Relaxed structures from a DFT study of interstitial H near the interface of pseudomorphic Al0.25Ga0.75N on GaN(0001)

They can include metastable forms and reference structures, such as a clean host or a free molecule. Learned potentials proposed many of the starting structures, and made any amorphous part.

A periodic cell (Al20Ga140HN160, charge -1), relaxed in r2SCAN:
321
Lattice="12.7344 0 0 0 11.0283 0 0 0 25.7721" pbc="T T T"
N 6.287 7.307 0.598
N 9.619 7.31 0.644
N 7.955 10.194 0.645
N 3.18 1.821 0.673
N 12.728 1.822 0.719
N 6.356 1.864 0.715
N 9.553 1.862 0.669
N 1.585 4.583 0.716
N 4.758 4.58 0.713
N 7.953 4.638 0.733
N 11.154 4.58 0.713
N 0.01 7.347 0.665
N 3.165 7.349 0.713
N 1.589 10.096 0.721
N 4.804 10.086 0.734
N 11.101 10.086 0.733
Ga 1.592 0.908 1.341
Ga 4.78 0.902 1.34
Ga 7.959 0.947 1.325
Ga 11.117 0.902 1.339
Ga 3.179 3.654 1.339
Ga 9.537 3.694 1.34
Ga 1.582 6.431 1.34
Ga 4.76 6.425 1.326
Ga 11.161 6.424 1.325
Ga 12.709 9.181 1.339
Ga 6.371 3.701 1.352
Ga 12.73 3.659 1.351
Ga 7.947 6.56 1.373
Ga 6.469 9.12 1.373
Ga 9.438 9.127 1.381
Ga 3.199 9.187 1.351
H 7.943 8.263 2.005
N 1.588 0.917 3.301
N 4.76 0.922 3.301
N 7.955 0.913 3.293
N 11.143 0.921 3.3
N 3.176 3.673 3.299
N 6.357 3.663 3.31
N 9.55 3.661 3.302
N 12.73 3.675 3.306
N 1.584 6.431 3.299
N 4.773 6.431 3.294
N 11.137 6.431 3.292
N 0 9.184 3.3
N 3.17 9.187 3.308
N 7.952 6.38 3.357
N 6.318 9.209 3.357
N 9.583 9.208 3.359
Ga 3.177 1.839 3.935
Ga 6.36 1.826 3.928
Ga 9.547 1.826 3.931
Ga 12.729 1.837 3.931
Ga 1.587 4.595 3.93
Ga 4.773 4.595 3.929
Ga 7.955 4.567 3.95
Ga 11.133 4.595 3.928
Ga 3.182 7.349 3.929
Ga 12.725 7.349 3.932
Ga 6.372 7.354 3.937
Ga 9.535 7.352 3.933
Ga 1.585 10.104 3.93
Ga 4.75 10.117 3.949
Ga 7.951 10.095 3.933
Ga 11.155 10.115 3.946
N 3.177 1.838 5.895
N 6.36 1.831 5.893
N 9.548 1.831 5.894
N 12.731 1.837 5.893
N 1.587 4.594 5.891
N 4.77 4.591 5.893
N 7.955 4.577 5.913
N 11.138 4.592 5.892
N 3.179 7.349 5.892
N 6.36 7.347 5.904
N 9.548 7.347 5.901
N 12.729 7.349 5.893
N 1.586 10.107 5.894
N 4.758 10.112 5.912
N 7.954 10.108 5.901
N 11.149 10.112 5.91
Ga 1.586 0.916 6.523
Ga 4.768 0.919 6.53
Ga 7.954 0.914 6.524
Ga 11.14 0.918 6.528
Ga 3.178 3.675 6.522
Ga 6.36 3.667 6.528
Ga 9.549 3.668 6.528
Ga 12.73 3.675 6.522
Ga 1.587 6.431 6.521
Ga 4.771 6.43 6.524
Ga 7.954 6.425 6.519
Ga 11.137 6.43 6.524
Ga 3.175 9.187 6.529
Ga 6.359 9.189 6.52
Ga 9.549 9.188 6.519
Ga 12.732 9.187 6.529
N 1.588 0.916 8.483
N 4.771 0.919 8.488
N 7.955 0.918 8.485
N 11.14 0.918 8.487
N 3.179 3.674 8.482
N 6.361 3.672 8.49
N 9.55 3.672 8.487
N 12.731 3.674 8.484
N 1.588 6.43 8.481
N 4.77 6.429 8.484
N 7.955 6.429 8.483
N 11.14 6.429 8.484
N 3.177 9.186 8.49
N 6.362 9.188 8.484
N 9.548 9.188 8.486
N 12.732 9.187 8.487
Ga 3.179 1.837 9.114
Ga 6.364 1.834 9.118
Ga 9.547 1.835 9.116
Ga 12.732 1.835 9.116
Ga 1.589 4.594 9.114
Ga 4.77 4.593 9.116
Ga 7.957 4.593 9.113
Ga 11.139 4.593 9.116
Ga 3.179 7.347 9.117
Ga 6.364 7.35 9.11
Ga 9.547 7.348 9.112
Ga 12.731 7.349 9.114
Ga 1.587 10.108 9.118
Ga 4.772 10.107 9.114
Ga 7.954 10.107 9.112
Ga 11.14 10.107 9.114
N 3.18 1.837 11.07
N 6.365 1.833 11.076
N 9.548 1.836 11.071
N 12.732 1.834 11.075
N 1.591 4.595 11.073
N 4.77 4.594 11.075
N 7.959 4.594 11.073
N 11.138 4.594 11.075
N 3.18 7.347 11.075
N 9.549 7.347 11.073
N 12.732 7.35 11.07
N 6.364 7.35 11.068
N 1.587 10.11 11.076
N 4.775 10.109 11.074
N 7.954 10.109 11.073
N 11.143 10.109 11.074
Ga 1.591 0.919 11.711
Ga 4.771 0.918 11.709
Ga 7.958 0.917 11.71
Ga 11.139 0.918 11.709
Ga 3.181 3.673 11.71
Ga 6.365 3.674 11.698
Ga 9.548 3.672 11.709
Ga 12.732 3.675 11.699
Ga 1.588 6.432 11.71
Ga 4.775 6.432 11.709
Ga 7.955 6.432 11.707
Ga 11.141 6.432 11.709
Ga 3.181 9.188 11.698
Ga 6.365 9.186 11.707
Ga 9.548 9.188 11.696
Ga 12.732 9.187 11.709
N 6.365 3.675 13.646
N 12.733 3.675 13.646
N 3.181 9.189 13.646
N 9.549 9.189 13.645
N 1.621 0.936 13.67
N 4.742 0.936 13.67
N 7.988 0.936 13.67
N 11.11 0.936 13.67
N 3.181 3.639 13.67
N 9.549 3.639 13.669
N 1.559 6.449 13.67
N 4.804 6.45 13.669
N 7.926 6.45 13.668
N 11.172 6.45 13.669
N 6.365 9.153 13.669
N 12.732 9.153 13.67
Al 3.182 1.837 14.274
Ga 6.365 1.837 14.285
Al 9.549 1.837 14.272
Ga 12.733 1.837 14.286
Ga 1.589 4.593 14.286
Ga 4.773 4.594 14.285
Ga 7.957 4.594 14.284
Ga 11.141 4.594 14.285
Ga 3.182 7.351 14.285
Al 6.365 7.351 14.272
Ga 9.549 7.351 14.284
Al 12.732 7.351 14.273
Ga 1.59 10.108 14.286
Ga 4.773 10.108 14.285
Ga 7.957 10.108 14.285
Ga 11.14 10.108 14.285
N 3.181 1.837 16.166
N 9.55 1.837 16.164
N -0.001 1.873 16.241
N 6.365 1.873 16.239
N 1.559 4.575 16.241
N 4.804 4.576 16.24
N 7.926 4.576 16.238
N 11.173 4.576 16.24
N -0.001 7.351 16.165
N 3.182 7.387 16.24
N 6.365 7.351 16.164
N 9.55 7.387 16.239
N 1.621 10.091 16.24
N 4.742 10.091 16.239
N 7.988 10.091 16.239
N 11.11 10.091 16.239
Ga 1.596 0.921 16.849
Ga 4.767 0.922 16.847
Ga 7.963 0.923 16.846
Ga 11.135 0.922 16.847
Ga 3.181 3.667 16.848
Al 6.365 3.675 16.84
Ga 9.549 3.668 16.845
Al 12.733 3.674 16.843
Ga 1.584 6.435 16.846
Ga 4.779 6.436 16.846
Ga 7.951 6.436 16.844
Ga 11.148 6.436 16.846
Al 3.181 9.19 16.842
Ga 6.365 9.182 16.845
Al 9.549 9.19 16.841
Ga 12.733 9.183 16.847
N -0.001 3.673 18.732
N 6.365 3.675 18.727
N 3.18 9.19 18.73
N 9.55 9.19 18.728
N 1.623 0.936 18.803
N 4.739 0.938 18.799
N 7.99 0.94 18.799
N 11.108 0.938 18.799
N 3.18 3.635 18.801
N 9.549 3.637 18.797
N 1.557 6.45 18.799
N 4.805 6.45 18.798
N 7.924 6.451 18.796
N 11.175 6.45 18.799
N -0.001 9.152 18.799
N 6.364 9.152 18.797
Al 3.181 1.835 19.412
Ga 6.363 1.846 19.41
Al 9.55 1.839 19.407
Ga 12.732 1.843 19.414
Ga 1.584 4.59 19.412
Ga 4.779 4.588 19.408
Ga 7.951 4.59 19.407
Ga 11.147 4.589 19.409
Al -0.001 7.352 19.406
Ga 3.18 7.36 19.408
Al 6.364 7.351 19.403
Ga 9.549 7.358 19.405
Ga 1.596 10.104 19.415
Ga 4.766 10.105 19.409
Ga 7.963 10.106 19.406
Ga 11.136 10.105 19.409
N 3.181 1.833 21.297
N 9.553 1.841 21.29
N 6.362 7.35 21.284
N 0.002 7.354 21.289
N 6.36 1.878 21.36
N 12.732 1.872 21.367
N 1.556 4.573 21.365
N 4.804 4.57 21.358
N 7.923 4.573 21.357
N 11.174 4.57 21.359
N 3.177 7.392 21.358
N 9.551 7.388 21.355
N 1.622 10.087 21.368
N 4.737 10.09 21.36
N 7.989 10.093 21.355
N 11.109 10.09 21.359
Ga 1.596 0.919 21.98
Ga 4.768 0.918 21.982
Ga 7.963 0.93 21.965
Ga 11.131 0.919 21.981
Ga 3.181 3.664 21.977
Al 6.365 3.678 21.977
Ga 9.546 3.67 21.978
Al 12.731 3.672 21.977
Ga 1.582 6.435 21.975
Ga 4.773 6.432 21.96
Ga 7.949 6.435 21.965
Ga 11.153 6.432 21.962
Al 3.183 9.189 21.98
Ga 6.363 9.182 21.966
Al 9.549 9.19 21.965
Ga 12.729 9.182 21.981
N 9.546 9.189 23.845
N 1.623 0.932 23.932
N 4.741 0.932 23.933
N 11.1 0.934 23.933
N 7.991 0.961 23.904
N 3.179 3.626 23.929
N 9.545 3.645 23.929
N 6.366 3.684 23.866
N 12.732 3.667 23.865
N 1.554 6.447 23.925
N 4.79 6.442 23.899
N 11.191 6.443 23.902
N 7.92 6.455 23.905
N 6.365 9.148 23.907
N 12.726 9.148 23.933
N 3.185 9.189 23.87
Al 3.183 1.828 24.549
Ga 6.366 1.849 24.538
Al 9.545 1.846 24.545
Ga 12.728 1.833 24.541
Ga 1.584 4.586 24.537
Ga 4.774 4.591 24.535
Ga 11.145 4.592 24.535
Al 6.348 7.342 24.514
Ga 9.56 7.348 24.506
Al 12.732 7.348 24.542
Ga 3.181 7.352 24.535
Ga 1.592 10.099 24.543
Ga 7.959 10.123 24.508
Ga 7.95 4.612 24.559
Ga 4.784 10.095 24.56
Ga 11.118 10.096 24.559

A periodic cell (Al20Ga140HN160, net moment 1 μB), relaxed in r2SCAN:
321
Lattice="12.7344 0 0 0 11.0283 0 0 0 25.7721" pbc="T T T"
Ga 4.782 6.439 0.63
N 6.415 7.382 0.597
N 0 1.842 0.707
N 3.183 1.84 0.66
N 6.367 1.842 0.707
N 9.55 1.841 0.661
N 1.593 4.597 0.703
N 4.777 4.554 0.652
N 7.954 4.598 0.702
N 11.144 4.596 0.706
N 0.002 7.352 0.66
N 3.148 7.377 0.652
N 9.551 7.355 0.706
N 1.595 10.108 0.707
N 4.774 10.107 0.702
N 7.96 10.11 0.706
N 11.141 10.109 0.707
Ga 1.593 0.924 1.337
Ga 4.77 0.925 1.337
Ga 7.967 0.924 1.337
Ga 11.137 0.923 1.337
Ga 3.174 3.668 1.339
Ga 9.553 3.67 1.337
Ga 12.731 3.676 1.349
Ga 1.579 6.431 1.339
Ga 7.963 6.431 1.338
Ga 11.148 6.436 1.337
Ga 6.367 9.198 1.338
Ga 9.552 9.192 1.349
Ga 12.733 9.185 1.338
Ga 6.376 3.675 1.351
Ga 3.185 9.201 1.351
H 4.745 6.417 2.545
N 1.591 0.921 3.291
N 4.772 0.916 3.292
N 7.961 0.921 3.29
N 11.14 0.922 3.291
N 0.002 3.679 3.299
N 3.187 3.675 3.292
N 6.362 3.678 3.3
N 9.546 3.677 3.291
N 1.592 6.437 3.292
N 7.951 6.437 3.29
N 11.143 6.433 3.29
N -0.001 9.188 3.292
N 3.182 9.186 3.3
N 6.366 9.184 3.29
N 9.55 9.19 3.299
N 4.77 6.431 3.555
Ga 3.179 1.831 3.941
Ga 6.369 1.83 3.937
Ga 9.551 1.84 3.939
Ga 12.732 1.839 3.936
Ga 1.591 4.596 3.943
Ga 7.959 4.595 3.942
Ga 11.14 4.595 3.936
Ga 9.555 7.353 3.936
Ga 12.726 7.354 3.94
Ga 1.584 10.115 3.937
Ga 4.775 10.109 3.943
Ga 7.962 10.115 3.936
Ga 11.142 10.112 3.935
Ga 4.772 4.528 4.005
Ga 3.123 7.385 4.005
Ga 6.418 7.383 3.999
N 3.181 1.838 5.892
N 6.366 1.838 5.89
N 9.549 1.839 5.89
N 12.732 1.839 5.888
N 1.592 4.597 5.894
N 4.773 4.582 5.934
N 7.955 4.596 5.894
N 11.14 4.596 5.888
N 3.17 7.359 5.934
N 6.374 7.358 5.929
N 9.548 7.351 5.889
N 12.732 7.352 5.892
N 1.59 10.11 5.89
N 4.774 10.108 5.894
N 7.956 10.11 5.889
N 11.141 10.11 5.888
Ga 1.587 0.919 6.532
Ga 4.774 0.92 6.534
Ga 7.959 0.919 6.532
Ga 11.141 0.919 6.53
Ga 9.55 3.676 6.532
Ga 12.731 3.676 6.532
Ga 7.966 6.43 6.55
Ga 11.14 6.433 6.532
Ga 6.367 9.201 6.55
Ga 9.55 9.191 6.531
Ga 12.731 9.191 6.532
Ga 3.173 3.669 6.552
Ga 6.374 3.669 6.552
Ga 1.579 6.43 6.552
Ga 4.773 6.433 6.551
Ga 3.179 9.202 6.552
N 1.59 0.919 8.485
N 4.774 0.92 8.487
N 7.958 0.919 8.484
N 11.141 0.919 8.482
N 3.179 3.675 8.498
N 6.369 3.674 8.5
N 9.55 3.677 8.484
N 12.732 3.676 8.487
N 1.587 6.431 8.498
N 4.774 6.433 8.498
N 7.96 6.432 8.496
N 11.141 6.434 8.484
N -0.001 9.19 8.484
N 3.182 9.195 8.5
N 6.366 9.194 8.496
N 9.549 9.19 8.486
Ga 3.181 1.835 9.127
Ga 6.367 1.834 9.13
Ga 9.55 1.838 9.12
Ga 12.732 1.837 9.123
Ga 1.588 4.594 9.133
Ga 4.773 4.594 9.131
Ga 7.962 4.594 9.132
Ga 11.14 4.596 9.124
Ga 3.18 7.352 9.131
Ga 6.367 7.353 9.128
Ga 9.552 7.352 9.128
Ga 12.73 7.354 9.126
Ga 1.586 10.112 9.129
Ga 4.775 10.114 9.133
Ga 7.959 10.112 9.128
Ga 11.142 10.111 9.122
N 3.182 1.837 11.078
N 6.366 1.835 11.083
N 9.549 1.839 11.072
N 12.733 1.836 11.078
N 1.592 4.596 11.085
N 4.771 4.596 11.084
N 7.961 4.597 11.084
N 11.139 4.597 11.079
N 3.182 7.35 11.084
N 6.366 7.353 11.079
N 9.55 7.351 11.081
N 12.732 7.353 11.077
N 1.587 10.112 11.082
N 4.776 10.112 11.085
N 7.956 10.111 11.081
N 11.143 10.111 11.077
Ga 1.591 0.921 11.718
Ga 4.772 0.921 11.721
Ga 7.96 0.92 11.717
Ga 11.139 0.92 11.714
Ga 3.182 3.674 11.719
Ga 6.366 3.676 11.708
Ga 9.55 3.674 11.717
Ga 12.732 3.676 11.706
Ga 1.588 6.435 11.719
Ga 4.775 6.435 11.719
Ga 7.957 6.435 11.719
Ga 11.142 6.434 11.717
Ga 3.181 9.191 11.708
Ga 6.367 9.189 11.719
Ga 9.55 9.191 11.706
Ga 12.732 9.189 11.717
N 1.622 0.938 13.677
N 4.743 0.938 13.68
N 7.989 0.938 13.677
N 11.11 0.938 13.674
N 3.183 3.641 13.679
N 9.55 3.641 13.676
N -0.001 3.677 13.653
N 6.366 3.677 13.655
N 1.56 6.452 13.678
N 4.806 6.452 13.679
N 7.927 6.452 13.678
N 11.173 6.452 13.677
N -0.001 9.155 13.677
N 3.182 9.191 13.655
N 6.366 9.155 13.678
N 9.55 9.191 13.652
Al 3.182 1.839 14.277
Ga 6.367 1.839 14.289
Al 9.55 1.838 14.275
Ga 12.733 1.839 14.287
Ga 1.59 4.596 14.289
Ga 4.775 4.596 14.29
Ga 7.958 4.596 14.29
Ga 11.142 4.596 14.287
Al -0.001 7.353 14.276
Ga 3.183 7.353 14.29
Al 6.366 7.353 14.278
Ga 9.55 7.353 14.288
Ga 1.591 10.11 14.289
Ga 4.774 10.109 14.29
Ga 7.958 10.11 14.288
Ga 11.141 10.11 14.287
N 3.182 1.84 16.171
N 9.551 1.839 16.168
N 6.367 1.876 16.246
N 12.733 1.874 16.244
N 1.56 4.578 16.248
N 4.806 4.579 16.249
N 7.927 4.578 16.248
N 11.173 4.578 16.243
N 0 7.353 16.17
N 3.184 7.388 16.248
N 6.366 7.353 16.173
N 9.55 7.389 16.245
N 1.622 10.092 16.246
N 4.744 10.091 16.248
N 7.989 10.092 16.246
N 11.111 10.093 16.243
Ga 1.596 0.924 16.842
Ga 4.769 0.924 16.84
Ga 7.965 0.924 16.842
Ga 11.136 0.923 16.843
Ga 3.183 3.67 16.845
Al 6.366 3.677 16.842
Ga 9.551 3.669 16.842
Al 12.732 3.676 16.838
Ga 1.585 6.438 16.845
Ga 4.781 6.438 16.848
Ga 7.952 6.438 16.846
Ga 11.148 6.437 16.841
Al 3.182 9.19 16.842
Ga 6.367 9.183 16.846
Al 9.551 9.192 16.838
Ga 12.732 9.185 16.842
N 6.364 3.678 18.736
N 12.732 3.676 18.73
N 3.182 9.189 18.736
N 9.552 9.192 18.729
N 1.623 0.94 18.799
N 4.742 0.94 18.797
N 7.993 0.94 18.799
N 11.109 0.939 18.801
N 3.185 3.639 18.806
N 9.552 3.638 18.799
N 1.559 6.455 18.806
N 4.808 6.453 18.811
N 7.925 6.455 18.806
N 11.175 6.452 18.799
N 6.368 9.151 18.806
N 12.732 9.154 18.799
Al 3.182 1.836 19.396
Ga 6.368 1.842 19.396
Al 9.552 1.839 19.4
Ga 12.733 1.845 19.401
Ga 1.581 4.591 19.394
Ga 4.78 4.594 19.406
Ga 7.957 4.591 19.394
Ga 11.147 4.593 19.4
Ga 3.184 7.359 19.406
Al 6.367 7.353 19.407
Ga 9.554 7.362 19.396
Al 12.731 7.355 19.396
Ga 1.592 10.109 19.396
Ga 4.769 10.11 19.394
Ga 7.969 10.109 19.396
Ga 11.137 10.108 19.402
N 3.181 1.833 21.285
N 9.553 1.839 21.29
N 6.364 7.352 21.307
N 12.729 7.357 21.285
N 6.368 1.872 21.354
N 12.732 1.877 21.36
N 1.552 4.574 21.353
N 4.808 4.579 21.38
N 7.932 4.574 21.352
N 11.175 4.578 21.36
N 3.185 7.39 21.38
N 9.555 7.395 21.354
N 1.619 10.093 21.354
N 4.742 10.097 21.352
N 7.998 10.094 21.354
N 11.11 10.092 21.361
Ga 3.168 3.66 21.942
Al 6.38 3.668 21.945
Ga 1.569 6.431 21.942
Ga 7.969 6.431 21.942
Al 3.18 9.207 21.945
Ga 6.37 9.202 21.942
Ga 1.593 0.923 21.96
Ga 4.769 0.927 21.959
Ga 7.97 0.924 21.96
Ga 11.136 0.923 21.964
Ga 9.555 3.667 21.962
Al 12.729 3.675 21.962
Ga 4.782 6.438 21.968
Ga 11.148 6.438 21.96
Al 9.553 9.192 21.962
Ga 12.732 9.185 21.962
N 6.391 3.659 23.836
N 3.178 9.222 23.836
N 1.62 0.941 23.919
N 4.74 0.944 23.919
N 8.001 0.942 23.918
N 11.108 0.94 23.922
N 3.161 3.619 23.899
N 9.554 3.636 23.92
N 12.731 3.677 23.856
N 1.531 6.445 23.899
N 7.949 6.446 23.896
N 11.177 6.452 23.918
N -0.001 9.149 23.921
N 6.374 9.179 23.896
N 9.553 9.191 23.856
N 4.811 6.455 24.002
Ga 4.779 4.501 24.441
Ga 3.103 7.404 24.441
Al 3.175 1.827 24.533
Ga 6.376 1.83 24.526
Al 9.555 1.84 24.535
Ga 12.73 1.845 24.527
Ga 1.579 4.589 24.522
Ga 7.965 4.592 24.52
Ga 11.146 4.594 24.526
Al 6.44 7.396 24.454
Ga 9.563 7.36 24.525
Al 12.721 7.354 24.534
Ga 1.583 10.119 24.527
Ga 4.774 10.115 24.52
Ga 7.975 10.118 24.525
Ga 11.139 10.11 24.527

A periodic cell (Al20Ga140HN160, net moment 1 μB), relaxed in r2SCAN:
321
Lattice="12.7344 0 0 0 11.0283 0 0 0 25.7721" pbc="T T T"
N 6.341 7.337 0.642
N 3.18 1.833 0.665
N 6.362 1.843 0.71
N 9.55 1.841 0.665
N 12.731 1.835 0.711
N 1.587 4.591 0.71
N 4.77 4.589 0.71
N 7.954 4.596 0.712
N 11.144 4.589 0.71
N 0.001 7.35 0.664
N 9.569 7.34 0.687
N 3.177 7.352 0.71
N 1.59 10.105 0.711
N 4.773 10.104 0.712
N 7.957 10.132 0.687
N 11.135 10.105 0.712
Ga 1.593 0.918 1.336
Ga 4.768 0.919 1.336
Ga 7.961 0.93 1.333
Ga 11.133 0.919 1.335
Ga 3.179 3.665 1.335
Ga 6.363 3.678 1.348
Ga 9.548 3.672 1.336
Ga 12.732 3.671 1.347
Ga 1.583 6.433 1.336
Ga 4.769 6.43 1.333
Ga 7.95 6.444 1.331
Ga 11.152 6.43 1.333
Ga 3.181 9.188 1.347
Ga 6.372 9.178 1.331
Ga 9.539 9.184 1.343
Ga 12.73 9.182 1.335
H 7.945 8.263 2.18
N 1.59 0.918 3.293
N 4.766 0.92 3.293
N 7.957 0.918 3.292
N 11.141 0.92 3.292
N 3.179 3.673 3.292
N 6.361 3.67 3.3
N 9.549 3.668 3.293
N 12.732 3.675 3.3
N 1.586 6.432 3.292
N 4.773 6.431 3.292
N 7.954 6.411 3.313
N 11.142 6.431 3.291
N -0.001 9.186 3.292
N 3.176 9.188 3.3
N 6.346 9.196 3.313
N 9.563 9.197 3.318
Ga 3.178 1.839 3.934
Ga 6.362 1.832 3.931
Ga 9.55 1.833 3.934
Ga 12.733 1.838 3.93
Ga 1.589 4.595 3.93
Ga 4.771 4.593 3.93
Ga 7.956 4.575 3.939
Ga 11.139 4.593 3.93
Ga 3.179 7.349 3.93
Ga 6.359 7.347 3.943
Ga 9.552 7.346 3.939
Ga 12.731 7.35 3.934
Ga 1.587 10.108 3.931
Ga 4.758 10.116 3.939
Ga 7.955 10.112 3.939
Ga 11.154 10.115 3.938
N 3.18 1.837 5.888
N 6.363 1.834 5.887
N 9.548 1.835 5.889
N 12.731 1.836 5.886
N 1.589 4.594 5.886
N 4.772 4.593 5.887
N 7.956 4.588 5.893
N 11.139 4.593 5.886
N 3.18 7.35 5.887
N 6.363 7.349 5.894
N 9.548 7.349 5.892
N 12.731 7.35 5.888
N 1.588 10.107 5.887
N 4.768 10.109 5.893
N 7.955 10.108 5.892
N 11.143 10.109 5.892
Ga 1.588 0.917 6.524
Ga 4.771 0.918 6.527
Ga 7.955 0.918 6.526
Ga 11.141 0.918 6.526
Ga 3.179 3.675 6.524
Ga 6.362 3.672 6.526
Ga 9.549 3.672 6.526
Ga 12.731 3.674 6.523
Ga 1.589 6.431 6.524
Ga 4.77 6.43 6.526
Ga 7.956 6.428 6.525
Ga 11.14 6.43 6.526
Ga 3.178 9.187 6.527
Ga 6.362 9.189 6.525
Ga 9.549 9.189 6.525
Ga 12.733 9.188 6.526
N 1.588 0.917 8.478
N 4.772 0.917 8.48
N 7.955 0.917 8.48
N 11.139 0.917 8.48
N 3.18 3.674 8.478
N 6.363 3.673 8.482
N 9.548 3.674 8.48
N 12.731 3.674 8.48
N 1.588 6.431 8.478
N 4.771 6.43 8.48
N 7.956 6.43 8.479
N 11.139 6.43 8.479
N 3.179 9.188 8.482
N 6.363 9.188 8.479
N 9.547 9.188 8.481
N 12.731 9.188 8.48
Ga 3.18 1.836 9.114
Ga 6.364 1.834 9.118
Ga 9.547 1.836 9.115
Ga 12.731 1.835 9.117
Ga 1.589 4.594 9.116
Ga 4.77 4.593 9.117
Ga 7.957 4.593 9.116
Ga 11.139 4.593 9.117
Ga 3.18 7.348 9.117
Ga 6.364 7.35 9.114
Ga 9.547 7.348 9.116
Ga 12.731 7.35 9.115
Ga 1.587 10.108 9.117
Ga 4.773 10.108 9.117
Ga 7.954 10.107 9.116
Ga 11.14 10.108 9.117
N 3.18 1.836 11.067
N 6.364 1.833 11.073
N 9.547 1.836 11.067
N 12.731 1.833 11.072
N 1.591 4.594 11.071
N 4.769 4.594 11.072
N 7.958 4.594 11.072
N 11.137 4.594 11.072
N 3.18 7.347 11.072
N 6.364 7.35 11.066
N 9.547 7.347 11.072
N 12.731 7.35 11.067
N 1.586 10.109 11.072
N 4.774 10.108 11.072
N 7.953 10.108 11.072
N 11.142 10.108 11.072
Ga 1.59 0.918 11.711
Ga 4.77 0.918 11.71
Ga 7.957 0.917 11.711
Ga 11.138 0.918 11.71
Ga 3.18 3.672 11.71
Ga 6.364 3.674 11.7
Ga 9.547 3.672 11.71
Ga 12.731 3.674 11.699
Ga 1.587 6.432 11.711
Ga 4.774 6.432 11.71
Ga 7.954 6.432 11.71
Ga 11.141 6.432 11.71
Ga 3.18 9.188 11.699
Ga 6.364 9.186 11.71
Ga 9.547 9.188 11.699
Ga 12.731 9.186 11.71
N 6.363 3.674 13.646
N 12.731 3.674 13.646
N 3.18 9.188 13.646
N 9.547 9.188 13.646
N 1.619 0.935 13.67
N 4.741 0.935 13.67
N 7.987 0.935 13.67
N 11.108 0.935 13.67
N 3.18 3.638 13.67
N 9.547 3.638 13.67
N 1.557 6.449 13.67
N 4.803 6.449 13.67
N 7.925 6.449 13.669
N 11.17 6.449 13.67
N 6.364 9.152 13.669
N 12.731 9.152 13.67
Al 3.18 1.836 14.274
Ga 6.364 1.836 14.286
Al 9.547 1.836 14.273
Ga 12.731 1.836 14.286
Ga 1.588 4.593 14.286
Ga 4.772 4.593 14.286
Ga 7.955 4.593 14.286
Ga 11.139 4.593 14.286
Al 6.364 7.35 14.273
Al 12.731 7.35 14.273
Ga 3.18 7.35 14.286
Ga 9.547 7.35 14.286
Ga 1.589 10.107 14.286
Ga 4.772 10.107 14.286
Ga 7.956 10.107 14.286
Ga 11.139 10.107 14.286
N 3.18 1.836 16.167
N 9.548 1.836 16.166
N 6.364 1.871 16.241
N 12.731 1.871 16.242
N 1.557 4.575 16.242
N 4.803 4.575 16.241
N 7.925 4.575 16.241
N 11.17 4.575 16.241
N 6.364 7.35 16.166
N 3.18 7.386 16.241
N 9.548 7.386 16.241
N 12.731 7.35 16.166
N 1.619 10.089 16.241
N 4.741 10.089 16.241
N 7.987 10.089 16.242
N 11.108 10.089 16.241
Ga 1.595 0.92 16.846
Ga 4.766 0.92 16.846
Ga 7.962 0.921 16.846
Ga 11.133 0.92 16.846
Ga 3.18 3.667 16.846
Al 6.364 3.674 16.841
Ga 9.547 3.667 16.845
Al 12.731 3.674 16.842
Ga 1.582 6.434 16.846
Ga 4.778 6.434 16.846
Ga 7.949 6.434 16.846
Ga 11.146 6.434 16.846
Al 3.18 9.188 16.842
Ga 6.364 9.181 16.846
Al 9.547 9.188 16.841
Ga 12.731 9.181 16.846
N 6.364 3.674 18.732
N 12.731 3.673 18.733
N 3.18 9.188 18.733
N 9.547 9.188 18.733
N 1.622 0.936 18.803
N 4.739 0.936 18.802
N 7.989 0.937 18.802
N 11.106 0.936 18.802
N 3.18 3.635 18.802
N 9.547 3.636 18.801
N 1.555 6.449 18.802
N 4.805 6.45 18.802
N 7.923 6.45 18.802
N 11.173 6.45 18.802
N 6.363 9.15 18.802
N 12.731 9.15 18.802
Al 3.18 1.836 19.407
Ga 6.363 1.843 19.407
Al 9.548 1.836 19.405
Ga 12.731 1.842 19.408
Ga 1.583 4.589 19.408
Ga 4.777 4.589 19.406
Ga 7.95 4.589 19.406
Ga 11.145 4.589 19.407
Al 6.364 7.35 19.405
Ga 3.18 7.357 19.406
Ga 9.548 7.356 19.406
Al 12.732 7.35 19.405
Ga 1.594 10.104 19.408
Ga 4.766 10.104 19.407
Ga 7.961 10.104 19.406
Ga 11.134 10.104 19.407
N 3.18 1.835 21.296
N 9.549 1.837 21.294
N 6.363 7.35 21.293
N 12.732 7.351 21.294
N 6.363 1.875 21.364
N 12.731 1.873 21.365
N 1.556 4.574 21.365
N 4.804 4.573 21.363
N 7.923 4.573 21.363
N 11.173 4.573 21.363
N 3.179 7.389 21.363
N 9.548 7.388 21.363
N 1.621 10.088 21.366
N 4.738 10.088 21.364
N 7.989 10.089 21.363
N 11.107 10.088 21.364
Ga 1.595 0.92 21.97
Ga 4.766 0.92 21.97
Ga 7.962 0.923 21.965
Ga 11.133 0.92 21.97
Ga 3.18 3.666 21.97
Al 6.364 3.674 21.97
Ga 9.547 3.667 21.969
Al 12.731 3.673 21.97
Ga 1.582 6.435 21.969
Ga 4.776 6.434 21.965
Ga 7.949 6.434 21.965
Ga 11.148 6.434 21.965
Al 3.18 9.188 21.97
Ga 6.363 9.181 21.965
Al 9.548 9.189 21.966
Ga 12.731 9.181 21.97
N 1.623 0.936 23.927
N 4.738 0.936 23.927
N 7.991 0.944 23.919
N 11.104 0.937 23.927
N 3.18 3.632 23.926
N 9.547 3.636 23.926
N 6.364 3.676 23.863
N 12.731 3.672 23.863
N 4.802 6.448 23.918
N 11.179 6.449 23.919
N 1.554 6.45 23.925
N 7.921 6.451 23.92
N 6.363 9.148 23.92
N 12.73 9.148 23.927
N 3.18 9.188 23.863
N 9.548 9.189 23.857
Al 3.18 1.835 24.539
Ga 6.364 1.842 24.529
Al 9.548 1.838 24.537
Ga 12.731 1.839 24.53
Ga 1.585 4.59 24.529
Ga 4.775 4.591 24.529
Ga 7.952 4.593 24.53
Ga 11.144 4.591 24.529
Al 6.359 7.348 24.524
Al 12.732 7.35 24.537
Ga 3.18 7.354 24.529
Ga 9.551 7.352 24.515
Ga 1.592 10.104 24.53
Ga 4.77 10.104 24.53
Ga 7.959 10.11 24.515
Ga 11.134 10.104 24.53
